Relaxed structures: amorphous SiO2/HfO2 with an oxide layer of 75% Nb and 25% V

Each slab has the added oxide between SiO2 below and HfO2 above. Learned potentials melted, quenched and relaxed it. DFT then relaxed only its middle, for up to 12 steps.

A slab (Hf24Nb6O116Si24V2), relaxed in r2SCAN:
172
Lattice="10.5 0 0 0 10.5 0 0 0 30" pbc="T T F"
O 7.008 1.477 5.33
O 7.602 4.289 5.363
O 7.91 9.407 5.415
O 3.692 1.853 5.53
O 3.615 4.779 5.63
O 8.846 6.849 5.588
O 2.352 7.379 5.705
O 5.194 10.15 5.734
O 0.074 8.82 5.938
O 2.514 9.981 6.032
Si 6.789 10.482 5.974
Si 7.038 2.917 6.099
Si 9.007 8.393 6.141
Si 7.943 5.652 6.235
Si 3.836 0.393 6.284
Si 3.943 3.288 6.284
Si 1.629 8.667 6.426
Si 2.973 6.073 6.453
O 6.534 6.389 6.547
O 5.534 3.272 6.64
O 1.665 5.462 7.204
O 8.116 2.613 7.266
O 2.869 3.189 7.514
O 4.109 6.675 7.459
O 8.678 5.124 7.599
O 6.96 10.434 7.595
O 8.649 8.45 7.739
O 0.127 3.354 7.818
O 3.984 0.674 7.889
Si 5.672 6.67 7.878
Si 1.584 4.051 7.982
Si 9.042 3.619 8.113
O 1.655 8.47 8.052
Si 7.398 9.168 8.515
O 6.181 8.06 8.574
O 5.913 5.393 8.847
Si 3.743 0.647 9.434
O 1.724 4.403 9.633
Si 1.872 8.797 9.631
O 8.818 3.451 9.681
O 2.405 10.325 9.795
O 3.598 2.164 9.935
O 7.861 9.533 9.985
O 5.103 0.065 10.101
O 2.982 7.852 10.328
Si 5.828 5.304 10.47
O 0.492 8.647 10.453
O 8.773 1.231 11.014
O 0.477 2.639 11.046
Si 9.365 2.694 10.999
O 5.3 3.865 11.012
O 7.342 5.472 10.98
O 5.043 6.568 11.066
Si 1.513 3.888 11.175
Si 4.168 2.75 11.325
Si 8.166 10.299 11.363
Si 3.986 7.663 11.599
Si 5.271 0.02 11.723
O 9.429 6.934 11.669
Si 10.284 8.305 11.871
O 2.88 3.49 11.954
O 4.605 9.099 12.087
O 4.654 1.467 12.219
O 8.841 3.605 12.231
O 9.222 9.473 12.232
O 6.805 10.48 12.195
O 0.85 4.904 12.307
Nb 8.537 5.474 12.414
O 3.309 7.101 12.928
O 0.73 8.131 13.127
O 7.08 5.622 13.647
Si 0.562 4.756 13.941
O 9.591 5.431 14.137
Hf 2.289 8.039 14.316
O 2.849 9.893 14.309
O 0.531 3.208 14.419
O 1.643 5.632 14.824
O 0.202 0.706 15.048
O 6.104 0.732 15.079
Nb 7.27 4.701 15.298
O 8.352 3.198 15.376
O 8.019 9.105 15.418
O 5.559 4.116 15.68
Hf 2.105 0.349 15.807
O 5.165 8.823 15.77
Nb 10.05 2.412 15.939
O 0.852 8.895 15.902
V 6.441 9.939 15.93
O 3.437 1.856 16.077
O 3.13 7.22 16.077
Nb 9.559 9.814 16.17
Si 2.315 5.851 16.334
O 8.799 0.968 16.636
O 7.634 5.792 16.694
Nb 4.431 3.103 16.948
O 0.09 3.89 16.932
O 3.136 4.611 16.91
O 2.735 9.637 17.249
O 0.748 1.382 17.407
O 1.117 6.32 17.365
O 5.965 2.221 17.56
Hf 4.491 8.677 17.719
O 6.126 10.093 17.699
O 9.769 8.957 17.81
O 5.492 6.911 18.043
Hf 1.247 8.39 18.042
Hf 0.185 4.94 18.632
Nb 7.052 6.108 18.621
O 9.122 6.165 18.74
O 4.03 2.872 18.889
O 3.056 7.612 18.85
O 4.155 10.262 19.204
O 8.833 0.243 19.284
Hf 5.583 1.187 19.253
Hf 0.136 1.256 19.342
O 9.731 3.194 19.252
O 6.936 4.481 19.507
O 1.239 9.96 19.535
O 1.77 4.76 19.847
O 0.714 7.205 19.968
O 7.319 7.307 19.996
O 6.609 9.98 20.386
O 1.692 1.863 20.464
O 6.989 1.871 20.504
Hf 3.069 3.41 20.602
Hf 2.676 6.819 20.632
Hf 9.207 7.088 20.601
Hf 8.285 3.385 20.666
Hf 2.853 10.481 20.677
V 8.105 0.013 20.789
O 4.191 1.615 21.12
O 3.925 5.248 21.14
O 9.396 1.628 21.224
O 9.355 5.157 21.198
O 3.515 8.629 21.222
O 9.2 9.007 21.206
O 2.826 3.475 22.811
O 8.075 3.465 22.812
O 2.825 6.983 22.815
O 8.075 6.968 22.815
O 2.826 10.481 22.818
O 8.075 10.464 22.817
O 0.105 3.472 23.013
O 5.355 3.472 23.007
O 0.103 6.977 23.015
O 5.355 6.975 23.009
O 0.105 10.474 23.013
O 5.355 10.472 23.011
Hf 4.239 1.723 23.296
Hf 9.491 1.722 23.299
Hf 4.243 5.224 23.293
Hf 9.493 5.221 23.298
Hf 4.238 8.725 23.3
Hf 9.489 8.724 23.302
Hf 1.58 3.475 24.399
Hf 6.828 3.467 24.397
Hf 1.577 6.978 24.401
Hf 6.826 6.968 24.4
Hf 1.575 10.477 24.405
Hf 6.824 10.467 24.402
O 0.43 1.727 24.829
O 2.873 1.73 24.773
O 5.679 1.72 24.824
O 8.12 1.716 24.77
O 0.435 5.226 24.824
O 2.876 5.227 24.765
O 5.682 5.221 24.821
O 8.125 5.212 24.77
O 0.428 8.729 24.831
O 2.871 8.729 24.775
O 5.678 8.72 24.828
O 8.12 8.713 24.776

A slab (Hf24Nb6O116Si24V2), relaxed in r2SCAN:
172
Lattice="10.5 0 0 0 10.5 0 0 0 30" pbc="T T F"
O 0.666 5.363 5.209
O 9.705 2.914 5.291
O 4.953 0.424 5.649
O 2.442 7.147 5.578
O 10.183 0.298 5.718
O 7.594 1.298 5.729
O 0.193 8.203 5.815
O 2.316 9.972 5.815
Si 10.303 4.247 6.024
Si 0.956 6.766 6.032
Si 9.18 1.547 6.067
O 4.221 5.457 6.057
O 5.508 2.968 6.184
Si 6.073 1.426 6.331
O 6.653 5.391 6.322
O 4.506 8.368 6.277
Si 0.749 9.684 6.281
Si 3.874 9.891 6.352
O 9.153 5.271 6.483
Si 3.725 6.947 6.514
Si 5.353 4.503 6.702
O 0.578 3.699 7.346
Si 7.882 5.614 7.328
O 0.909 6.389 7.631
O 9.308 1.839 7.666
O 6.154 0.969 7.897
O 0.769 9.697 7.914
O 3.804 10.355 7.916
O 7.91 7.113 7.978
O 3.369 6.848 8.111
O 5.13 4.514 8.323
Si 10.492 2.656 8.441
O 7.689 4.542 8.549
O 1.204 1.643 8.819
Si 2.011 6.292 8.817
Si 4.909 0.551 8.866
Si 0.93 0.097 9.237
Si 6.307 4.813 9.396
O 4.386 1.957 9.508
O 2.215 4.831 9.532
Si 7.726 7.22 9.595
O 9.918 0.037 9.784
O 9.85 3.196 9.82
O 6.341 6.381 9.893
O 1.428 7.222 10.032
O 7.856 8.755 10.033
O 5.329 10.139 10.129
O 8.852 6.422 10.428
O 2 10.178 10.391
O 6.093 3.8 10.604
Si 8.679 10.015 10.625
O 7.599 0.706 10.748
Si 4.869 2.758 10.836
Si 2.351 4.429 11.124
Si 6.151 0.332 11.367
Si 10.036 3.228 11.433
O 3.639 3.555 11.445
O 1.089 3.59 11.66
Si 1.425 7.007 11.653
O 5.436 1.681 11.886
O 2.473 5.813 11.952
Si 9.078 5.99 11.968
Si 2.211 9.891 11.992
O 9.084 4.379 12.053
O 9.331 9.725 12.085
O 9.684 1.875 12.245
O 0.019 6.592 12.331
O 1.852 8.366 12.348
O 6.38 9.871 12.629
O 3.701 10.053 12.574
O 1.172 0.313 12.829
Si 10.062 0.441 12.884
O 7.921 6.562 12.96
O 4.872 7.492 13.644
Nb 5.008 9.318 13.836
O 9.533 0.231 14.41
Nb 6.649 6.817 14.353
O 5.611 5.183 14.539
O 6.637 8.644 14.969
O 4.366 10.17 15.343
O 0.448 8.39 15.697
V 10.284 9.992 15.819
V 5.764 4.138 15.937
O 4.838 2.697 15.978
O 7.392 3.694 16.042
O 7.485 6.535 15.982
O 1.054 0.461 16.18
O 2.031 3.342 16.216
O 6.905 1.134 16.491
Hf 4.992 0.848 16.82
O 9.985 2.333 17.168
O 9.233 9.889 17.186
Nb 1.417 2.195 17.317
Hf 8.065 2.361 17.405
O 5.451 4.958 17.361
Hf 7.642 8.013 17.355
Nb 0.893 7.59 17.497
O 2.394 8.696 17.643
O 9.537 7.375 17.694
O 6.136 9.515 17.714
O 2.977 0.988 17.762
O 1.533 6.012 18.333
O 7.1 6.681 18.79
O 5.208 1.211 18.897
O 1.422 3.373 19.013
O 7.481 3.564 19.002
O 7.949 1.002 19.126
O 0.741 0.791 19.175
O 0.599 8.693 19.214
Hf 2.44 10.045 19.221
O 4.151 6.196 19.291
O 4.206 3.723 19.363
Hf 5.974 5.002 19.374
O 7.884 8.968 19.395
O 4.361 9.27 19.542
Nb 2.647 4.891 19.601
Nb 6.17 10.124 19.57
Hf 9.547 10.215 19.593
O 2.767 1.147 20.662
Hf 4.496 2.176 20.703
Hf 0.821 2.289 20.739
Hf 7.912 2.43 20.739
O 9.493 6.38 20.697
Hf 7.775 7.37 20.733
Hf 4.272 7.602 20.758
O 2.33 6.251 20.93
Hf 0.62 7.431 20.858
O 9.584 1.082 21.039
O 6.036 6.302 21.024
O 6.192 1 21.08
O 2.47 8.815 21.115
O 9.63 3.534 21.156
O 6.107 3.623 21.158
O 2.455 3.71 21.227
O 6.093 8.839 21.169
O 9.608 8.918 21.24
O 0.817 7.735 22.846
O 7.811 7.736 22.849
O 0.809 2.485 22.864
O 4.312 2.482 22.859
O 7.81 2.486 22.858
O 4.312 7.734 22.856
O 0.817 5.01 23.048
O 4.314 5.01 23.049
O 7.815 5.013 23.047
O 0.815 10.265 23.042
O 7.813 10.263 23.05
O 4.316 10.261 23.055
Hf 2.565 3.894 23.342
Hf 6.065 3.896 23.338
Hf 9.563 3.898 23.343
Hf 2.564 9.147 23.334
Hf 6.065 9.148 23.34
Hf 9.564 9.151 23.328
Hf 0.814 1.23 24.444
Hf 4.315 1.233 24.444
Hf 7.814 1.234 24.442
Hf 0.817 6.487 24.432
Hf 4.316 6.481 24.439
Hf 7.816 6.486 24.434
O 2.564 2.527 24.818
O 6.062 2.527 24.813
O 9.558 2.53 24.82
O 2.559 7.779 24.809
O 6.068 7.776 24.812
O 9.566 7.781 24.799
O 2.561 0.084 24.863
O 6.067 0.085 24.87
O 9.566 0.086 24.86
O 2.567 5.336 24.864
O 6.066 5.335 24.863
O 9.566 5.341 24.862

A slab (Hf24Nb6O116Si24V2), relaxed in r2SCAN:
172
Lattice="10.5 0 0 0 10.5 0 0 0 30" pbc="T T F"
O 9.567 7.525 5.197
O 6.724 8.22 5.175
O 1.742 6.793 5.652
O 4.538 7.1 5.696
Si 8.147 7.855 5.965
Si 5.357 8.448 6.114
Si 0.199 6.823 6.175
O 7.968 3.675 6.345
O 10.166 5.298 6.424
Si 3.17 6.574 6.425
O 4.016 9.436 6.455
O 6.979 1.038 6.637
O 5.403 3.307 6.625
O 3.407 5.007 6.676
O 8.493 9.266 6.746
O 7.877 6.436 6.809
Si 6.842 2.643 6.973
Si 8.683 5.002 7.03
O 6.141 8.973 7.47
Si 7.304 10.127 7.458
Si 4.506 4.257 7.592
O 0.11 7.643 7.577
O 3.148 7.397 7.829
Si 3.329 9.028 7.904
O 1.824 9.548 8.153
O 5.345 5.358 8.505
O 6.963 2.756 8.583
O 3.683 3.305 8.603
O 8.854 4.557 8.604
Si 0.592 8.653 8.741
O 7.638 0.006 8.985
O 9.391 1.949 9.23
O 4.172 9.455 9.22
O 10.077 9.801 9.224
Si 8.387 3.191 9.324
Si 9.027 0.416 9.665
O 3.246 1.42 10.139
Si 3.37 3.034 10.137
Si 5.355 5.303 10.219
O 0.957 7.953 10.185
Si 3.747 10.422 10.473
O 4.515 4.014 10.77
O 8.54 3.298 10.912
O 2.039 3.561 10.91
O 6.769 4.967 10.934
O 4.97 6.727 10.936
O 8.666 0.259 11.214
O 2.621 9.616 11.325
O 5.019 0.255 11.415
Si 1.348 8.654 11.626
Si 7.54 3.971 11.942
O 0.211 9.631 12.261
Si 1.863 3.486 12.522
Si 5.184 7.196 12.52
Si 9.229 10.182 12.6
O 1.651 7.492 12.728
O 6.852 2.75 12.76
O 1.508 1.944 12.91
O 4.94 8.756 12.889
O 0.706 4.548 12.956
O 8.442 4.795 12.995
Si 4.945 10.363 12.985
O 6.648 6.816 13.075
O 8.433 8.889 13.197
O 3.256 3.807 13.327
O 3.979 6.479 13.328
O 8.855 0.937 13.586
O 6.277 0.383 13.734
O 3.665 0.554 13.71
Si 7.367 1.581 13.793
V 9.823 4.812 14.043
Si 2.626 7.071 13.986
Si 2.225 1.186 14.158
Nb 7.827 7.638 14.466
O 1.278 10.492 14.707
O 9.274 6.327 14.924
O 9.774 3.599 15.028
O 2.198 5.793 14.98
O 2.763 8.322 14.973
Nb 3.734 4.105 15.181
O 7.329 2.279 15.252
O 2.303 2.258 15.386
O 6.139 7.723 15.437
O 5.049 5.208 15.604
O 4.65 2.521 16.023
O 8.52 8.462 15.979
Nb 1.71 9.472 16.241
V 6.298 2.182 16.659
O 0.842 7.641 16.657
O 2.794 4.268 16.888
Nb 1.935 6.065 17.084
Nb 5.613 6.971 17.088
O 3.1 10.477 17.06
O 7.451 6.126 17.212
Hf 9.306 7.029 17.21
O 0.317 10.146 17.204
O 0.137 5.3 17.316
O 3.639 6.951 17.26
O 6.61 0.722 17.391
Hf 2.664 2.205 17.489
O 6.688 3.459 17.637
O 5.951 8.459 18.097
O 4.162 1.986 18.665
O 9.063 8.542 18.712
O 1.566 3.404 18.868
O 5.571 5.888 18.908
O 1.772 0.95 19.008
O 1.729 6.083 19.037
O 1.899 8.854 19.019
O 8.903 0.671 19.067
O 9.089 3.58 19.086
Hf 7.324 4.797 19.102
O 9.091 6.038 19.118
Hf 7.212 9.973 19.142
Hf 3.515 10.166 19.194
Hf 0.146 9.991 19.292
Nb 0.184 4.625 19.485
O 5.425 0.115 19.61
O 6.89 3.169 20.301
O 3.917 8.458 20.312
Hf 5.226 2.016 20.549
O 7.133 8.421 20.523
Hf 8.853 2.039 20.556
Hf 5.374 7.087 20.561
Hf 2.067 7.396 20.551
Hf 8.923 7.417 20.612
Hf 1.98 2.248 20.667
O 0.147 8.481 20.768
O 3.682 3.195 20.949
O 0.177 3.332 20.948
O 3.403 0.632 21.014
O 0.106 0.746 20.993
O 7.305 0.708 21.026
O 0.195 5.905 21.015
O 7.223 5.875 20.965
O 3.646 6.104 21.081
O 1.893 1.835 22.686
O 5.405 1.837 22.683
O 8.899 1.842 22.683
O 1.902 7.085 22.678
O 5.397 7.087 22.681
O 8.897 7.09 22.678
O 1.899 4.556 22.874
O 5.398 4.558 22.871
O 8.898 4.563 22.878
O 1.897 9.808 22.875
O 5.398 9.809 22.88
O 8.897 9.813 22.874
Hf 0.147 0.428 23.167
Hf 3.647 0.422 23.166
Hf 7.148 0.428 23.168
Hf 0.15 5.674 23.161
Hf 3.648 5.674 23.161
Hf 7.147 5.676 23.161
Hf 1.897 3.089 24.269
Hf 5.399 3.09 24.265
Hf 8.898 3.09 24.27
Hf 1.897 8.335 24.264
Hf 5.397 8.337 24.267
Hf 8.897 8.34 24.263
O 0.145 1.794 24.644
O 3.65 1.793 24.636
O 7.152 1.795 24.643
O 0.15 7.044 24.632
O 3.648 7.041 24.636
O 7.147 7.044 24.635
O 0.149 4.237 24.692
O 3.649 4.235 24.691
O 7.146 4.238 24.69
O 0.146 9.485 24.691
O 3.644 9.484 24.694
O 7.148 9.486 24.693

A slab (Hf24Nb6O116Si24V2), relaxed in r2SCAN:
172
Lattice="10.5 0 0 0 10.5 0 0 0 30" pbc="T T F"
O 8.241 4.316 5.39
O 5.349 4.508 5.523
O 0.232 5.026 5.509
O 10.277 2.437 5.912
O 2.716 5.594 5.923
O 0.695 7.567 5.98
Si 9.689 3.949 6.096
Si 6.854 4.629 6.205
O 0.072 10.287 6.158
Si 1.188 6.043 6.327
O 2.595 9.152 6.339
O 8.18 1.117 6.352
Si 3.985 4.705 6.448
O 5.634 1.477 6.572
Si 0.996 9.025 6.646
Si 9.772 1.103 6.71
O 3.477 3.138 6.687
O 6.851 6.189 6.715
O 5.046 8.304 7.151
Si 7.044 1.832 7.267
Si 4.295 1.884 7.384
O 6.988 3.467 7.356
Si 3.743 9.258 7.488
O 3.729 0.395 7.701
O 9.613 4.097 7.723
O 4.532 5.652 7.699
Si 5.669 6.847 7.654
O 0.929 5.877 7.938
O 0.747 9.041 8.257
O 9.845 1.242 8.361
O 8.317 9.083 8.736
O 7.288 1.22 8.763
O 4.702 2.615 8.768
Si 10.188 5.199 8.761
O 3.22 8.6 8.881
O 8.946 6.193 9.046
Si 8.66 0.228 9.113
O 6.398 7.083 9.079
Si 7.979 7.539 9.381
Si 1.718 8.775 9.535
O 0.032 4.515 10.167
Si 4.915 2.45 10.367
O 1.327 7.446 10.389
O 5.45 0.888 10.531
O 1.417 10.056 10.514
O 9.243 0.033 10.621
O 5.923 3.582 10.897
O 7.89 7.797 10.992
O 8.085 4.982 11.232
O 3.602 2.444 11.3
O 5.542 8.913 11.378
Si 9.649 4.739 11.527
Si 0.104 10.188 11.513
O 5.838 6.21 11.598
Si 6.584 4.768 11.783
Si 5.488 10.438 11.786
Si 6.526 7.652 11.878
Si 0.866 7.284 11.962
O 10.307 6.075 12.198
O 0.14 8.727 12.284
O 9.619 3.384 12.38
O 0.165 0.917 12.531
Si 3.162 2.938 12.803
O 1.573 3.098 12.787
O 2.217 6.871 12.792
O 3.703 4.491 12.861
O 5.57 0.602 13.16
Si 0.17 2.418 13.15
O 6.649 4.432 13.358
O 6.736 7.926 13.435
Si 3.173 5.838 13.615
O 3.551 1.904 13.978
O 4.524 6.532 14.212
O 4.303 9.267 14.599
O 10.306 2.527 14.702
O 2.431 5.267 14.949
O 1.005 10.413 14.866
Nb 5.562 8.017 15.007
O 6.647 9.897 15.04
Nb 4.767 0.785 15.133
O 5.638 2.63 15.124
Nb 6.325 4.324 15.235
O 6.973 6.306 15.556
O 7.921 3.945 16.064
O 3.245 0.463 16.213
O 8.491 1.025 16.442
V 3.368 5.558 16.448
V 1.499 10.441 16.355
Hf 9.583 2.735 16.5
O 3.492 7.154 16.646
O 5.04 4.821 16.708
O 8.535 8.353 16.681
Nb 7.54 9.974 16.66
O 5.737 0.873 16.88
Hf 8.471 6.287 16.871
O 5.878 8.398 16.912
O 0.973 8.903 16.981
O 0.613 1.365 17.139
O 10.028 4.805 17.081
O 2.386 4.831 17.584
O 7.238 6.058 18.425
O 9.442 2.611 18.633
O 7.03 10.083 18.62
O 6.851 3.198 18.701
O 9.69 6.832 18.653
O 4.42 3.165 18.84
Hf 0.67 5.091 18.794
O 1.691 6.822 18.819
O 1.733 10.357 18.849
Hf 5.682 1.383 18.909
Hf 5.616 8.414 18.924
O 4.491 10.096 18.873
O 9.725 10.198 18.904
O 1.377 3.084 19.024
O 4.698 6.519 18.976
Hf 0.571 8.52 18.96
Nb 5.686 4.742 19.143
Nb 0.516 1.363 19.229
Hf 8.296 3.066 20.23
Hf 8.41 6.557 20.241
O 7.18 8.214 20.228
Hf 3.001 3.162 20.334
Hf 3.081 6.715 20.312
Hf 8.328 10.036 20.289
O 7.187 1.316 20.379
Hf 3.123 10.178 20.352
O 9.696 4.827 20.498
O 2.02 4.969 20.503
O 1.952 8.486 20.537
O 7.073 4.852 20.55
O 1.898 1.398 20.698
O 4.463 1.401 20.703
O 4.527 4.78 20.746
O 9.688 8.332 20.74
O 4.468 8.381 20.746
O 9.732 1.4 20.784
O 3.338 3.12 22.407
O 8.588 3.113 22.407
O 3.337 6.615 22.407
O 8.587 6.617 22.407
O 3.336 10.113 22.406
O 8.586 10.116 22.408
O 0.618 3.114 22.603
O 5.866 3.115 22.605
O 0.616 6.61 22.604
O 5.866 6.616 22.602
O 0.614 10.113 22.603
O 5.867 10.116 22.604
Hf 4.754 1.364 22.888
Hf 10.003 1.365 22.89
Hf 4.752 4.865 22.89
Hf 10.003 4.862 22.89
Hf 4.752 8.366 22.889
Hf 10.002 8.362 22.889
Hf 2.09 3.114 23.993
Hf 7.34 3.114 23.994
Hf 2.09 6.612 23.993
Hf 7.338 6.615 23.992
Hf 2.089 10.112 23.99
Hf 7.34 10.114 23.994
O 0.945 1.364 24.416
O 3.386 1.366 24.358
O 6.194 1.364 24.419
O 8.637 1.367 24.365
O 0.943 4.862 24.42
O 3.386 4.867 24.365
O 6.193 4.866 24.417
O 8.634 4.865 24.362
O 0.946 8.362 24.414
O 3.387 8.364 24.364
O 6.195 8.367 24.416
O 8.638 8.365 24.365

A slab (Hf24Nb6O116Si24V2), relaxed in r2SCAN:
172
Lattice="10.5 0 0 0 10.5 0 0 0 30" pbc="T T F"
O 6.974 1.133 5.245
O 4.211 0.313 5.425
O 9.504 0.503 5.435
O 8.792 3.213 5.434
O 1.548 0.157 5.469
Si 8.408 1.641 5.833
O 10.424 8.464 5.962
Si 5.689 0.572 6.095
Si 2.854 0.858 6.141
O 9.564 5.928 6.083
Si 0.152 10.073 6.128
O 3.076 2.492 6.216
Si 8.686 4.574 6.38
O 7.142 5.053 6.361
O 6.045 9.573 6.59
Si 9.586 7.378 6.86
O 4.683 4.481 6.978
O 8.088 7.968 6.959
O 5.433 1.809 7.132
Si 4.251 2.934 7.278
Si 5.97 5.375 7.425
O 8.391 1.663 7.468
O 5.741 6.997 7.504
Si 6.633 8.383 7.502
O 2.651 0.529 7.751
O 0.504 2.255 7.806
O 0.215 10.229 7.764
O 9.149 4.119 7.874
Si 9.465 2.589 8.27
Si 1.196 0.878 8.385
O 10.138 7.206 8.393
O 3.826 2.789 8.817
O 6.43 4.784 8.861
O 6.766 9.087 8.944
O 1.959 7.278 9.554
Si 0.418 6.766 9.735
O 4.334 6.037 9.821
O 1.045 0.709 9.946
O 9.441 2.333 9.88
O 0.467 5.153 10.021
Si 5.587 5.075 10.249
O 8.928 10.362 10.18
Si 7.544 9.502 10.287
Si 3.721 2.786 10.433
Si 10.057 0.98 10.554
Si 3.129 6.811 10.575
O 2.238 3.336 10.753
O 4.955 3.73 10.904
O 7.958 8.087 10.888
O 10.349 7.339 11.162
O 3.806 1.413 11.31
Si 1.387 4.593 11.25
O 6.501 5.769 11.358
O 3.716 8.079 11.364
O 6.59 10.215 11.403
O 2.426 5.785 11.634
Si 9.065 7.824 12.022
O 0.042 0.996 12.087
O 0.508 4.136 12.543
Si 6.824 0.371 12.877
Si 4.134 1.049 12.866
O 8.264 1.063 12.941
Si 6.686 6.325 12.875
Si 4.188 8.314 12.891
O 9.493 9.151 12.86
O 8.256 6.827 13.013
O 5.688 1.469 13.128
O 5.63 7.576 13.104
O 4.094 9.929 13.13
Si 9.652 0.239 13.188
O 6.444 5.122 13.909
O 3.112 7.591 13.887
O 3.313 1.934 13.966
V 0.089 4.334 14.245
O 3.236 4.809 14.22
O 6.88 9.837 14.153
O 8.947 4.47 14.412
O 10.201 0.425 14.658
O 0.775 5.758 14.773
O 0.461 3.02 15.349
Nb 3.538 3.34 15.311
Nb 2.679 6.422 15.311
Hf 7.213 4.187 15.483
O 8.222 2.208 15.681
O 5.314 3.358 15.716
Nb 7.262 9.887 16.017
O 4.335 6.755 16.094
Nb 9.82 1.605 16.245
O 1.617 7.823 16.234
O 7.138 6.04 16.315
O 9.276 7.7 16.307
O 2.712 4.728 16.64
O 1.012 0.123 16.762
O 6.238 0.58 16.815
O 2.743 2.183 16.754
O 9.007 10.212 16.761
O 6.356 8.562 16.893
Nb 0.141 8.763 16.893
O 3.56 9.936 17.059
O 8.35 4.229 17.405
V 2.527 0.655 17.464
Nb 5.671 6.591 17.465
Hf 8.951 6.153 17.709
O 0.345 5.61 17.757
O 5.262 4.887 18.046
O 9.867 1.9 18.12
Hf 5.279 9.838 18.391
Hf 1.907 4.678 18.604
O 4.645 7.829 18.596
O 4.558 1.274 18.671
O 0.039 8.346 18.673
O 7.19 6.931 18.765
O 1.914 0.689 19.134
O 7.197 2.129 19.1
Hf 5.399 3.238 19.24
Hf 8.725 3.593 19.316
O 2.776 6.124 19.506
O 3.444 3.278 19.621
O 0.414 3.564 19.587
O 6.798 9.928 19.638
O 9.016 5.526 19.691
O 3.972 9.732 20.106
Hf 0.314 1.636 20.151
O 6.797 4.414 20.186
Hf 3.668 7.682 20.405
Hf 3.587 1.197 20.514
O 9.641 10.452 20.473
Hf 7.381 0.923 20.69
Hf 7.291 6.307 20.674
Hf 10.428 8.655 20.721
O 8.956 2.319 21.019
O 5.496 1.883 21.095
O 1.79 8.015 21.146
O 5.473 7.166 21.157
O 8.859 7.601 21.201
O 1.878 1.825 21.308
O 0.176 3.78 22.842
O 3.668 3.78 22.839
O 7.179 3.778 22.841
O 0.174 9.028 22.834
O 3.671 9.027 22.834
O 7.18 9.027 22.835
O 0.172 1.252 23.036
O 3.67 1.251 23.033
O 7.176 1.25 23.031
O 0.171 6.499 23.034
O 3.674 6.5 23.034
O 7.172 6.498 23.03
Hf 1.921 2.367 23.325
Hf 5.423 2.364 23.318
Hf 8.924 2.368 23.323
Hf 1.921 7.614 23.316
Hf 5.424 7.614 23.319
Hf 8.923 7.616 23.316
Hf 0.172 5.029 24.427
Hf 3.671 5.028 24.425
Hf 7.172 5.03 24.424
Hf 0.172 10.276 24.422
Hf 3.671 10.275 24.42
Hf 7.175 10.279 24.42
O 5.423 0.923 24.843
O 8.922 0.925 24.85
O 1.924 3.732 24.801
O 5.419 3.733 24.789
O 8.927 3.734 24.8
O 1.921 6.176 24.848
O 8.918 6.177 24.848
O 1.925 8.979 24.79
O 5.424 8.982 24.789
O 8.926 8.982 24.792
O 1.921 0.922 24.851
O 5.424 6.176 24.851
